Relaxed surfaces of Ag4TeO5 (C2/c)

Miller indices refer to the conventional cell with roughly a = 16.0 Å, b = 6.3 Å, c = 11.3 Å, beta = 105.1°. A slab's termination, or an adsorbate's site, needn't be the most stable one. Unless it was free, the lattice is the bulk crystal's, which may come from another functional.

A (023) slab (80 Ag, 100 O and 20 Te atoms), relaxed in r2SCAN+rVV10 with the first 93 atoms held:
200
Lattice="15.1377 0 0 -5.2841 15.0218 0 0 0 28.7169" pbc="T T F"
O 1.99 11.888 11.748
O 13.385 0.574 11.917
Ag 10.24 2.505 11.898
O 12.618 3.265 11.939
O 4.694 12.913 11.901
Te 2.906 13.558 11.911
O 1.108 14.539 11.912
Ag 6.2 14.487 11.907
Ag 2.547 3.204 11.966
Ag 4.927 7.511 12.005
Ag 3.653 0.535 12.102
O 8.746 0.483 12.097
Te 6.947 1.464 12.099
O 5.16 2.109 12.108
O -2.765 11.757 12.071
Ag 9.203 5.574 12.213
Ag 8.427 8.734 12.206
Ag 4.024 10.457 12.248
O 7.863 3.133 12.262
O 3.657 5.579 12.353
O -1.958 9.015 12.399
O 2.483 8.436 12.543
O -0.897 5.389 12.698
O -0.029 2.425 12.884
Te 12.408 4.942 13.068
Ag 10.995 7.94 13.093
Ag 10.218 10.93 13.182
Te 13.313 1.896 13.295
Ag 9.442 13.92 13.27
O 10.612 4.413 13.479
O 11.481 1.449 13.665
O 2.817 13.424 13.82
O 6.926 1.259 14.01
O 7.257 12.845 13.965
O 2.72 3.705 14.101
Ag 1.275 11.403 14.115
Ag 1.381 1.264 14.151
Ag -3.127 13.126 14.158
O 5.424 4.729 14.255
Te 3.636 5.374 14.264
Ag 6.93 6.303 14.261
O 1.837 6.355 14.266
O 8.83 7.412 14.27
Ag 5.686 9.343 14.252
Ag -2.007 10.042 14.32
O 8.064 10.103 14.292
Ag 8.036 3.634 14.397
O 13.103 3.573 14.425
O 12.336 6.265 14.447
Ag 0.372 14.349 14.358
Ag 0.343 4.333 14.465
O 4.192 7.321 14.451
Ag -0.901 7.373 14.456
Te 2.393 8.302 14.452
O 0.605 8.947 14.462
Ag 9.156 0.551 14.559
Ag 4.754 2.274 14.602
O 3.309 9.972 14.616
Ag 4.649 12.412 14.566
O -0.897 12.418 14.706
O 13.909 0.832 14.752
O 3.212 0.252 14.897
O 9.686 12.228 15.052
O 10.554 9.264 15.238
Te 7.853 11.78 15.422
Ag 6.441 14.778 15.447
Ag 10.948 2.746 15.535
Ag 10.171 5.737 15.624
Te 8.759 8.734 15.649
O 6.058 11.251 15.833
O 6.926 8.287 16.019
O 3.546 5.241 16.174
O 7.987 4.661 16.318
O 2.372 8.097 16.364
Ag 2.005 3.219 16.469
Ag 12.74 4.942 16.511
Ag 11.964 8.103 16.504
O -1.834 10.543 16.455
O 8.794 1.919 16.646
O 0.869 11.567 16.609
Te -0.918 12.213 16.618
Ag 2.376 13.142 16.615
O -2.717 13.193 16.62
Ag 1.102 6.166 16.712
Te 3.123 0.119 16.806
O 1.335 0.764 16.816
O 8.549 10.412 16.778
Ag 3.482 10.473 16.751
Ag 10.927 11.171 16.818
O 7.782 13.103 16.8
O -0.363 14.16 16.805
Ag 9.682 14.211 16.809
O 4.039 1.788 16.969
O 1.594 2.289 7.341
Ag -0.234 1.291 7.9
O 8.004 15.007 8.138
O 3.835 3.458 8.247
Te 1.942 3.464 8.741
Ag 3.301 0.463 8.914
Ag 11.929 1.245 8.939
Ag -0.539 12.029 9.025
O 0.077 3.647 9.059
Ag 4.521 5.372 9.119
O -3.831 14.174 9.207
Ag 5.265 2.406 9.341
O 10.366 2.482 9.432
O 6.731 4.871 9.365
O 2.292 5.235 9.365
O 9.169 5.923 9.375
O 5.644 7.235 9.369
Ag 6.09 13.534 9.356
O 8.096 8.406 9.456
Te 5.807 9.798 9.501
Ag 2.22 11.52 9.468
Ag 0.626 14.479 9.529
Ag 9.352 0.532 9.555
Ag 8.459 3.545 9.554
O -3.051 11.43 9.566
Ag 8.878 13.871 9.611
Te 7.442 6.657 9.7
Ag 10.64 7.531 9.737
O -2.552 8.548 9.71
O 4.056 10.338 9.847
O 6.801 11.442 9.775
O 2.869 13.774 9.963
O 2.215 2.22 10.131
Ag 11.187 4.455 10.058
O 7.028 1.553 10.153
Ag 8.967 10.66 10.184
O -1.468 13.605 10.422
O -0.699 10.434 10.552
Te -3.364 13.089 10.666
Ag 0.215 1.129 10.764
Ag -0.303 4.458 10.908
Te -2.564 10.013 10.882
Ag -1.11 7.158 11.014
O 9.928 12.641 11.019
O 6.113 9.362 11.337
O 10.716 9.678 11.323
Ag 1.7 6.427 11.353
O 11.845 5.982 11.576
O 7.381 6.567 11.571
Ag 5.679 4.499 11.699
Ag 0.733 9.34 11.702
Ag 6.964 11.655 12.089
O -3.474 14.4 12.073
Ag -0.386 12.428 12.207
Ag 14.063 2.001 16.679
O 4.196 14.331 16.661
Ag 6.42 1.171 16.759
Ag 5.301 4.283 17.046
O -1.339 7.047 17.084
O 9.331 7.702 17.14
Ag 0.43 9.183 17.126
O 10.356 4.104 17.321
Ag 4.354 7.229 17.294
O 11.316 1.113 17.479
Ag 7.146 6.547 17.64
O 0.405 4.194 17.67
Ag 5.702 12.662 17.792
Te 8.522 3.66 17.851
Ag 6.289 9.305 17.853
Te 9.486 0.663 18.033
O 6.729 3.107 18.135
O 3.725 11.561 18.516
Ag 11.891 3.19 18.603
O -0.934 12.152 18.564
O 7.758 0.075 18.665
Ag 10.122 9.161 18.665
O -2.149 14.94 18.718
O 13.917 2.339 18.921
Ag 3.246 2.486 18.93
Ag 7.185 15.02 18.927
O 8.482 5.135 19.015
O 13.205 5.163 18.968
Te -1.404 7.027 18.973
Ag 0.586 13.939 19.001
O 9.329 2.331 19.096
Ag 10.427 6.111 19.067
O 3.88 8.697 19.057
O -0.819 8.861 19.092
Ag -2.493 10.175 19.149
Ag -3.162 13.104 19.168
Ag 0.392 0.377 19.282
O 10.808 11.275 19.277
Ag 1.856 7.926 19.365
Ag 0.782 11.093 19.41
O 5.019 14.647 19.411
Te -0.04 3.761 19.463
O 11.996 7.535 19.502
O 0.276 6.493 19.629
Ag 9.332 12.629 19.688
O 1.31 2.46 19.81
O 5.931 10.191 19.805
Te 4.018 10.398 19.957
Ag 3.204 13.484 20.111
Ag 6.653 12.169 20.385
O 7.932 13.848 20.432
O 2.265 10.124 20.595
O 4.368 11.855 21.128

A (22-1) slab (64 Ag, 80 O and 16 Te atoms), relaxed in r2SCAN+rVV10 with the first 67 atoms held:
160
Lattice="8.5465 0 0 0.8126 21.9461 0 0 0 27.5557" pbc="T T F"
Ag 3.55 16.781 11.299
O 3.677 4.407 11.538
Ag 5.043 13.912 11.46
O 7.99 20.866 11.532
Te 5.702 0.132 11.616
O 7.116 12.265 11.573
O 3.011 20.913 11.795
Te 0.247 5.638 11.91
O 5.627 10.006 11.951
Ag 2.073 2.697 12.067
O 4.775 6.833 12.149
Ag 3.237 10.924 12.164
Ag 4.774 19.176 12.182
Ag 6.455 16.7 12.351
Ag 0.313 0.531 12.538
Ag 8.135 14.224 12.521
O 7.322 4.621 12.553
Ag 1.477 8.757 12.635
O 6.47 1.448 12.752
Te 3.304 5.817 12.792
O 1.352 12.487 12.907
Te 6.395 11.323 13.086
O 5.794 21.135 13.129
O 1.56 4.84 13.242
O 8.42 7.047 13.164
O 4.919 12.535 13.171
Ag 7.867 19.488 13.243
Ag 5.093 3.041 13.314
O 8.16 10.332 13.274
Ag 0.814 16.62 13.403
O 2.905 18.056 13.375
Ag 2.684 14.155 13.526
O 4.264 15.717 13.514
Ag 3.144 0.481 13.778
O 2.837 7.192 14.041
Ag 4.418 8.754 14.03
O 4.196 4.853 14.181
Ag 6.287 6.289 14.153
Ag 2.008 19.868 14.242
Ag 7.781 3.421 14.313
O 7.487 12.577 14.282
O 5.541 18.069 14.314
O 1.307 1.774 14.426
O 2.182 10.374 14.385
O 7.228 15.862 14.392
Te 0.706 11.586 14.47
O 5.749 10.422 14.649
Te 3.798 17.092 14.764
O 9.178 21.461 14.804
Ag 5.624 14.152 14.921
Ag 5.975 0.432 15.018
Ag 7.512 8.685 15.035
O 8.326 18.288 15.002
Ag 0.646 6.209 15.205
Ag 2.327 3.733 15.374
Ag 3.864 11.985 15.392
O 2.326 16.076 15.407
Ag 5.028 20.212 15.489
O 1.474 12.903 15.605
Te 6.854 17.271 15.645
O 4.09 1.996 15.761
Te 0.586 0.831 15.939
O 7.657 2.043 16.024
O 8.532 10.644 15.983
O 3.424 18.502 16.017
Ag 2.058 8.997 16.096
Ag 3.552 6.128 16.257
O 3.598 11.885 7.336
Ag 5.07 13.256 7.784
O 5.019 16.973 7.752
O 6.6 14.676 7.9
Ag 3.112 15.607 8.008
Ag 6.262 21.413 8.233
O 1.119 11.519 8.416
Ag 1.189 19.286 8.419
Ag 8.144 13.174 8.532
O 7.815 17.146 8.56
Ag 4.294 18.829 8.617
O 3.681 0.88 8.761
Te 2.885 10.956 8.795
O 1.097 14.956 8.765
O 4.327 9.717 8.868
Te 6.117 16.137 9.046
O 3.012 20.543 8.989
O 2.05 17.414 9.282
Ag 9.004 21.662 9.41
Ag 4.78 2.675 9.571
Ag 2.542 4.173 9.574
Ag 5.979 11.309 9.693
Ag 7.256 19.253 9.709
O 4.678 15.146 9.807
Te 9.114 16.388 9.905
O 6.395 1.046 10.029
Ag 0.496 8.29 9.963
O 2.009 9.747 10.136
O 3.525 12.062 10.169
Te 3.643 21.885 10.193
O 1.34 1.098 10.292
O 5.737 17.571 10.323
O 7.444 15.398 10.4
O 5.439 20.843 10.427
O 7.793 6.565 10.543
Ag 7.62 2.738 10.635
Ag 4.055 8.369 10.617
Ag 8.769 11.239 10.586
Ag 2.247 13.712 10.589
O 0.611 4.231 10.659
Ag 5.764 5.03 10.749
O 8.614 17.826 11.112
Ag 1.66 19.287 11.303
O 1.988 6.548 11.415
O 1.436 15.559 11.414
O 3.956 1.141 11.453
Ag 6.823 8.279 11.604
Ag 8.804 14.609 15.968
O 3.176 21.794 16.009
O 5.672 7.333 16.142
O 5.126 16.325 16.105
Ag 5.432 3.605 16.244
O 7.02 5.061 16.431
Ag 1.321 17.685 16.817
Ag 3.051 14.533 16.935
O 6.478 18.671 16.911
Ag 8.083 20.124 16.896
Ag 4.866 9.183 16.963
Ag 6.885 11.679 16.973
O 7.845 16.329 17.015
O 8.219 7.49 17.141
O 5.901 21.906 17.123
O 1.667 1.966 17.217
O 1.392 5.336 17.213
Te 3.468 0.981 17.346
O 3.58 10.826 17.378
O 5.09 13.144 17.428
O 9.301 21.808 17.484
Te 6.556 6.505 17.648
Ag 6.575 14.629 17.608
Ag 2.385 20.047 17.604
O 2.43 7.766 17.739
Ag 8.447 3.616 17.774
Ag 1.118 11.601 17.867
Ag 6.721 1.22 18.126
Ag 5.102 19.87 18.237
O 5.073 5.502 18.294
Te 1.003 6.76 18.506
O 4.078 2.258 18.61
O 3.736 21.649 18.644
O 2.764 13.164 18.676
Ag 2.858 4.079 18.825
O 6.031 7.945 18.785
Te 4.212 11.932 18.756
O 7.864 5.73 18.972
Ag 7.512 9.729 19.023
Ag 5.857 3.584 19.067
O 5.978 11.359 19.133
Ag 4.01 7.303 19.53
O 0.499 8.22 19.644
O 2.125 5.94 19.778
Ag 2.029 9.639 19.774
O 3.504 11.004 20.217

A (22-1) slab (64 Ag, 80 O and 16 Te atoms), relaxed in r2SCAN+rVV10 with the first 67 atoms held:
160
Lattice="8.5465 0 0 0.8126 21.9461 0 0 0 27.5557" pbc="T T F"
Ag 3.55 16.781 11.299
O 3.677 4.407 11.538
Ag 5.043 13.912 11.46
O 7.99 20.866 11.532
Te 5.702 0.132 11.616
O 7.116 12.265 11.573
O 3.011 20.913 11.795
Te 0.247 5.638 11.91
O 5.627 10.006 11.951
Ag 2.073 2.697 12.067
O 4.775 6.833 12.149
Ag 3.237 10.924 12.164
Ag 4.774 19.176 12.182
Ag 6.455 16.7 12.351
Ag 0.313 0.531 12.538
Ag 8.135 14.224 12.521
O 7.322 4.621 12.553
Ag 1.477 8.757 12.635
O 6.47 1.448 12.752
Te 3.304 5.817 12.792
O 1.352 12.487 12.907
Te 6.395 11.323 13.086
O 5.794 21.135 13.129
O 1.56 4.84 13.242
O 8.42 7.047 13.164
O 4.919 12.535 13.171
Ag 7.867 19.488 13.243
Ag 5.093 3.041 13.314
O 8.16 10.332 13.274
Ag 0.814 16.62 13.403
O 2.905 18.056 13.375
Ag 2.684 14.155 13.526
O 4.264 15.717 13.514
Ag 3.144 0.481 13.778
O 2.837 7.192 14.041
Ag 4.418 8.754 14.03
O 4.196 4.853 14.181
Ag 6.287 6.289 14.153
Ag 2.008 19.868 14.242
Ag 7.781 3.421 14.313
O 7.487 12.577 14.282
O 5.541 18.069 14.314
O 1.307 1.774 14.426
O 2.182 10.374 14.385
O 7.228 15.862 14.392
Te 0.706 11.586 14.47
O 5.749 10.422 14.649
Te 3.798 17.092 14.764
O 9.178 21.461 14.804
Ag 5.624 14.152 14.921
Ag 5.975 0.432 15.018
Ag 7.512 8.685 15.035
O 8.326 18.288 15.002
Ag 0.646 6.209 15.205
Ag 2.327 3.733 15.374
Ag 3.864 11.985 15.392
O 2.326 16.076 15.407
Ag 5.028 20.212 15.489
O 1.474 12.903 15.605
Te 6.854 17.271 15.645
O 4.09 1.996 15.761
Te 0.586 0.831 15.939
O 7.657 2.043 16.024
O 8.532 10.644 15.983
O 3.424 18.502 16.017
Ag 2.058 8.997 16.096
Ag 3.552 6.128 16.257
O 3.582 11.89 7.332
Ag 5.069 13.245 7.777
O 5.012 16.952 7.751
O 6.603 14.657 7.901
Ag 3.112 15.613 8.015
Ag 6.282 21.413 8.228
O 1.112 11.519 8.423
Ag 1.188 19.286 8.405
Ag 8.148 13.166 8.524
O 7.816 17.122 8.551
Ag 4.3 18.823 8.626
O 3.686 0.878 8.755
Te 2.882 10.959 8.795
O 1.11 14.944 8.773
O 4.337 9.734 8.875
Te 6.12 16.124 9.042
O 3.015 20.541 8.992
O 2.046 17.409 9.277
Ag 9.008 21.658 9.392
Ag 4.836 2.655 9.524
Ag 2.516 3.963 9.571
Ag 5.982 11.302 9.695
Ag 7.261 19.255 9.703
O 4.678 15.133 9.803
Te 9.111 16.384 9.903
O 6.412 1.039 10.032
Ag 0.498 8.283 9.96
O 2.012 9.74 10.125
O 3.514 12.067 10.172
Te 3.647 21.885 10.191
O 1.347 1.105 10.283
O 5.742 17.559 10.316
O 7.447 15.386 10.4
O 5.439 20.843 10.427
O 7.79 6.567 10.546
Ag 7.626 2.736 10.641
Ag 4.047 8.372 10.622
Ag 8.769 11.226 10.594
Ag 2.258 13.723 10.598
O 0.607 4.237 10.654
Ag 5.757 5.004 10.75
O 8.612 17.818 11.11
Ag 1.66 19.287 11.295
O 3.96 1.144 11.448
O 1.984 6.558 11.426
O 1.437 15.557 11.416
Ag 6.816 8.276 11.591
Ag 8.805 14.61 15.968
O 3.176 21.793 16.012
O 5.673 7.339 16.142
O 5.126 16.323 16.104
Ag 5.431 3.608 16.239
O 7.016 5.068 16.434
Ag 1.322 17.691 16.814
Ag 3.047 14.533 16.937
O 6.478 18.67 16.912
Ag 8.081 20.125 16.895
Ag 4.854 9.175 16.959
Ag 6.877 11.686 16.964
O 7.847 16.329 17.014
O 8.217 7.497 17.143
O 5.901 21.908 17.125
O 1.667 1.967 17.217
O 1.389 5.346 17.215
Te 3.468 0.982 17.346
O 3.588 10.825 17.376
O 5.08 13.157 17.435
O 9.301 21.809 17.485
Ag 6.575 14.632 17.609
Ag 2.383 20.051 17.61
Te 6.555 6.511 17.651
O 2.428 7.776 17.746
Ag 8.445 3.621 17.767
Ag 1.113 11.602 17.863
Ag 6.722 1.221 18.127
Ag 5.102 19.872 18.236
O 5.07 5.511 18.296
Te 1 6.767 18.51
O 4.076 2.261 18.61
O 3.737 21.651 18.646
O 2.752 13.152 18.673
Ag 2.853 4.082 18.819
O 6.024 7.956 18.781
Te 4.212 11.933 18.757
O 7.86 5.74 18.976
Ag 7.511 9.738 19.029
Ag 5.854 3.586 19.058
O 5.982 11.368 19.127
Ag 4.007 7.308 19.532
O 0.495 8.226 19.649
O 2.125 5.945 19.778
Ag 2.025 9.647 19.778
O 3.513 11 20.219

A (51-1) slab (64 Ag, 80 O and 16 Te atoms), relaxed in r2SCAN+rVV10 with the first 60 atoms held:
160
Lattice="12.8183 0 0 -3.4651 14.7357 0 0 0 26.2693" pbc="T T F"
Ag -0.088 5.76 10.737
O 10.134 8.44 11.025
O 1.906 1.228 11.139
O 5.506 6.895 11.116
O -1.187 10.721 11.18
Ag 5.919 0.082 11.582
Ag 12.427 0.235 11.675
Te 7.977 2.819 11.65
Ag 3.491 5.874 11.718
Ag 9.9 5.874 11.718
Te 5.282 8.725 11.66
Te 1.7 3.023 11.775
Te -0.995 8.929 11.785
Ag 7.373 11.514 11.76
Ag 1.063 11.667 11.854
O 8.169 1.028 12.256
O 1.476 4.854 12.32
O 5.076 10.521 12.296
O 9.666 3.309 12.411
O 0.023 2.556 12.564
O 0.689 9.347 12.614
Ag 3.015 0.041 12.655
Ag 7.07 5.988 12.699
O -0.902 7.104 12.71
Ag -2.047 12.066 12.663
Ag 8.519 9.145 12.805
Ag 4.915 3.218 12.934
O 3.75 8.149 12.867
O 7.163 13.708 13.006
O 2.916 12.837 13.098
O 7.077 3.549 13.171
O 2.83 2.677 13.264
Ag 5.078 13.168 13.336
O 6.243 8.237 13.402
Ag 1.474 7.241 13.464
Ag 10.443 1.609 13.614
Ag -0.779 4.319 13.607
O -1.923 9.282 13.56
Ag 2.923 10.397 13.57
O 9.304 7.039 13.655
O -2.849 13.83 13.705
O 8.517 11.532 13.949
O 0.327 13.077 13.858
O 5.29 0.622 14.013
O 4.917 5.865 13.973
Ag 8.93 4.719 14.416
Ag 2.62 4.871 14.509
Te 10.988 7.456 14.484
Te 8.293 13.362 14.494
Ag 1.031 1.415 14.594
Te 4.711 7.66 14.609
Ag 0.093 10.511 14.551
Ag 6.502 10.511 14.551
Te 2.016 13.566 14.619
Ag 7.539 1.568 14.687
O 11.553 0.422 15.13
O 11.18 5.665 15.089
O -0.141 7.945 15.245
O 4.487 9.491 15.154
Ag 10.081 10.625 15.533
O 7.132 13.766 7.383
O 9.93 3.387 7.546
O 1.067 4.73 7.46
O 3.212 12.095 7.473
Ag 5.191 12.885 7.58
Ag -0.885 4.015 7.685
Ag 10.203 1.223 7.762
O 1.801 14.72 7.75
O 7.275 3.647 8.109
O 3.937 4.781 8.105
O 0.64 11.979 8.103
Ag 6.594 1.621 8.153
O 2.518 2.455 8.198
Ag 0.341 6.764 8.186
O 8.249 11.362 8.252
O 8.692 6.002 8.369
Te 2.022 13.133 8.636
Ag 0.844 1.263 8.677
Ag 3.516 10.393 8.704
Te 2.289 4.22 8.833
Te 8.874 4.185 8.925
Te 8.18 13.161 8.873
Ag 6.249 10.558 9
Ag 4.533 6.646 9.056
Ag 10.545 7.062 9.16
Ag 0.444 10.215 9.175
O 11.901 0.289 9.303
Ag 5.457 3.911 9.521
Ag 3.95 1.264 9.627
O 2.045 5.986 9.64
Ag 7.608 7.28 9.73
O 3.565 13.527 9.699
O 8.928 2.385 9.933
O 10.519 4.679 9.859
Ag 9.412 10.261 9.857
O 9.628 12.757 10.049
O 6.746 12.869 10.031
Ag -1.149 13.335 10.041
O 0.749 3.538 10.064
O -0.137 8.321 10.133
O 4.162 8.913 10.081
O 0.987 13.525 10.248
Ag 11.3 2.56 10.594
O 3.234 3.634 10.608
Ag 2.087 8.272 10.562
O 7.881 4.593 10.697
O 6.94 9.145 10.807
Ag 5.835 14.659 10.795
O 6.261 2.359 10.921
Ag 4.223 11.951 10.945
Ag 5.77 4.435 15.324
O 3.732 14.026 15.349
Ag 4.159 1.727 15.474
O 3.053 7.24 15.462
O 2.112 11.792 15.573
Ag 7.906 8.113 15.707
O 6.759 12.751 15.661
Ag -1.307 13.825 15.676
O 9.006 2.861 16.021
O 10.13 8.065 16.136
Ag 11.142 3.05 16.229
O 3.247 3.516 16.238
O 0.365 3.629 16.22
O 5.831 7.473 16.189
O 9.245 12.847 16.206
O 1.065 14.001 16.336
Ag 0.581 6.124 16.412
O -0.526 11.707 16.41
Ag 2.385 9.106 16.539
Ag 9.508 0.386 16.642
O 6.428 2.859 16.57
O 7.948 10.399 16.63
Ag 4.536 12.475 16.748
O 1.557 1.36 16.966
Ag 9.549 6.17 17.094
Ag -0.552 9.324 17.109
Ag 5.46 9.74 17.213
Ag 3.744 5.828 17.269
Te 1.119 12.201 17.345
Te 1.813 3.225 17.397
Te 7.704 12.165 17.436
Ag 12.614 0.387 17.592
Te 7.971 3.253 17.633
Ag 6.477 5.992 17.565
O 1.301 10.383 17.9
O 1.744 5.024 18.018
Ag 6.864 0.029 18.116
Ag 9.652 9.621 18.083
O 7.476 13.93 18.071
O 9.353 4.407 18.166
O 6.056 11.605 18.165
O 2.718 12.738 18.16
Ag 3.255 0.427 18.507
O 8.192 1.666 18.519
Ag -1.94 12.371 18.585
Ag 4.802 3.501 18.689
O 0.063 12.998 18.723
O 6.781 4.29 18.797
O 8.927 11.655 18.809
O 2.861 2.62 18.886

A (010) slab (64 Ag, 80 O and 16 Te atoms), relaxed in r2SCAN+rVV10 with the first 78 atoms held:
160
Lattice="11.2121 0 0 4.174 15.3673 0 0 0 29.6133" pbc="T T F"
Ag 11.203 0.937 11.803
Te 7.051 5.377 11.837
Te 2.729 9.99 11.837
Ag 9.789 14.43 11.803
O 4.775 1.389 12.365
Ag 10.219 6.264 12.438
Ag 10.774 9.103 12.438
O 5.005 13.978 12.365
Ag 9.485 3.064 12.539
O 5.645 4.047 12.46
O 4.135 11.32 12.46
Ag 11.507 12.303 12.539
Ag 8.409 0 12.751
O 6.296 6.828 12.805
O 3.484 8.539 12.805
O 7.331 1.912 13.094
O 13.661 13.455 13.094
O 2.536 4.888 13.164
O 7.244 10.479 13.164
O 8.142 4.888 13.343
O 12.85 10.479 13.343
O 1.725 1.912 13.413
O 8.055 13.455 13.413
O 11.902 6.828 13.702
O 9.09 8.539 13.702
Ag 2.803 0 13.756
Ag 3.879 3.064 13.968
O 11.251 4.047 14.047
O 9.741 11.32 14.047
Ag 5.901 12.303 13.968
O 10.381 1.389 14.142
Ag 4.613 6.264 14.069
Ag 5.168 9.103 14.069
O 10.611 13.978 14.142
Ag 5.597 0.937 14.704
Te 12.657 5.377 14.67
Te 8.335 9.99 14.67
Ag 4.183 14.43 14.704
Ag 6.65 3.842 14.807
Ag 3.13 11.525 14.807
Te 0.642 2.306 14.944
Ag 7.702 6.746 14.909
Ag 13.29 8.621 14.909
Te 9.138 13.061 14.944
Ag 8.687 1.419 15.545
O 2.918 6.294 15.472
O 6.862 9.073 15.472
Ag 12.306 13.948 15.545
O 2.048 3.637 15.566
Ag 9.42 4.62 15.646
Ag 11.572 10.748 15.646
O 7.732 11.731 15.566
O 1.397 0.856 15.911
Ag 10.496 7.684 15.858
O 8.383 14.512 15.911
O 11.574 5.771 16.201
O 9.418 9.596 16.201
O 5.157 2.796 16.27
O 4.623 12.572 16.27
O 10.763 2.796 16.449
O 10.229 12.572 16.449
O 5.968 5.771 16.519
O 3.812 9.596 16.519
O 7.003 0.856 16.808
O 13.989 14.512 16.808
Ag 4.89 7.684 16.862
Ag 3.814 4.62 17.074
Ag 5.966 10.748 17.074
Ag 3.081 1.419 17.175
O 7.654 3.637 17.154
O 8.524 6.294 17.248
O 12.468 9.073 17.248
O 13.338 11.731 17.154
Ag 6.699 13.948 17.175
Te 6.248 2.306 17.776
Ag 2.096 6.746 17.811
Ag 7.684 8.621 17.811
Te 14.744 13.061 17.776
O 1.778 1.766 7.23
O 8.002 13.601 7.23
Ag 2.803 0 7.298
O 10.379 2.189 8.043
O 10.613 13.178 8.043
Te 0.879 2.47 8.723
Te 8.901 12.897 8.723
Ag 6.622 4.146 8.773
Ag 3.158 11.221 8.773
Ag 4.748 0.99 8.94
O 1.983 3.952 8.931
O 7.797 11.415 8.931
Ag 5.032 14.377 8.94
Ag 8.921 1.563 9.521
Ag 12.071 13.804 9.521
O 1.357 1.012 9.849
O 8.423 14.356 9.849
O 5.183 2.846 10.03
O 4.597 12.521 10.03
Ag 9.852 4.819 10.159
Ag 11.141 10.549 10.159
Ag 3.698 4.671 10.267
O 5.876 5.78 10.324
O 3.904 9.587 10.324
Ag 6.082 10.696 10.267
O 11.099 3.114 10.382
O 9.893 12.253 10.382
O 7.068 0.933 10.538
O 13.924 14.434 10.538
Ag 4.89 7.684 10.604
O 7.644 3.683 10.9
O 13.349 11.684 10.9
O 8.48 6.364 10.996
O 12.513 9.003 10.996
Ag 2.983 1.484 11.168
Ag 6.797 13.884 11.168
Te 6.252 2.319 11.562
Ag 1.31 4.053 11.643
Ag 8.47 11.315 11.643
Te 14.74 13.049 11.562
Ag 2.228 6.763 11.673
Ag 7.552 8.604 11.673
Ag 10.891 0.982 17.95
Ag 10.101 14.385 17.95
Ag 12.067 3.636 18.095
Te 7.036 5.343 18.085
Te 2.744 10.024 18.085
Ag 8.925 11.731 18.095
O 4.821 1.278 18.567
Ag 10.145 6.227 18.563
Ag 10.847 9.14 18.563
O 4.959 14.089 18.567
O 5.66 3.985 18.688
O 4.12 11.382 18.688
O 6.144 6.756 19.01
O 3.636 8.612 19.01
Ag 8.409 0 19.062
O 7.443 1.871 19.24
O 13.549 13.496 19.24
Ag 3.514 2.784 19.483
Ag 9.384 3.023 19.494
Ag 11.608 12.344 19.494
Ag 6.266 12.583 19.483
O 2.5 4.608 19.572
O 8.136 5.008 19.594
O 11.881 6.668 19.603
O 9.112 8.7 19.603
O 12.857 10.36 19.594
O 7.28 10.759 19.572
Ag 4.25 6.304 20.042
Ag 5.53 9.064 20.042
O 11.318 3.823 20.295
O 9.674 11.544 20.295
Te 12.355 5.328 20.827
Te 8.637 10.039 20.827
Ag 7.915 6.866 20.853
Ag 13.078 8.501 20.853
O 2.59 6.374 21.516
O 7.19 8.993 21.516
O 11.2 5.733 22.233
Ag 10.496 7.684 22.155
O 9.792 9.634 22.233
